Relaxed structures from a DFT study of gaseous TaCl(NMe2); name: chloro(dimethylamido)tantalum

They can include metastable forms and fragments. An ion may have rearranged or come apart. Learned potentials proposed many of the starting structures.

The neutral form of TaCl(NMe2) (2 C, 1 Cl, 6 H, 1 N and 1 Ta atoms, doublet), relaxed in ωB97X-D3(BJ):
11
pbc="F F F"
Ta -1.08 1.205 -1.26
Cl -2.894 2.588 -1.404
C -0.171 -0.355 1.366
N -0.129 0.091 -0.006
C 0.984 -0.432 -0.792
H 0.74 -0.059 1.902
H -1.031 0.093 1.865
H -0.262 -1.447 1.421
H 0.945 -0.038 -1.83
H 0.947 -1.523 -0.881
H 1.951 -0.123 -0.382

The cation of TaCl(NMe2) (2 C, 1 Cl, 6 H, 1 N and 1 Ta atoms, charge +1, triplet), relaxed in ωB97X-D3(BJ):
11
pbc="F F F"
Ta -0.941 1.19 -1.342
Cl -2.797 2.408 -1.073
C -0.253 -0.316 1.338
N -0.114 0.105 -0.049
C 1.019 -0.435 -0.806
H 0.634 -0.022 1.905
H -1.132 0.158 1.772
H -0.366 -1.402 1.386
H 1.011 -0.039 -1.854
H 0.963 -1.521 -0.898
H 1.975 -0.127 -0.378

The anion of TaCl(NMe2) (2 C, 1 Cl, 6 H, 1 N and 1 Ta atoms, charge -1, triplet), relaxed in ωB97X-D3(BJ):
11
pbc="F F F"
Ta -1.692 -0.03 -1.341
Cl -3.243 0.73 -2.981
C 0.858 1.037 0.17
N -0.109 0.002 -0.083
C 0.151 -1.181 0.716
H 0.849 1.355 1.228
H 1.885 0.703 -0.06
H 0.639 1.91 -0.449
H 0.108 -0.96 1.796
H 1.145 -1.607 0.498
H -0.594 -1.957 0.507
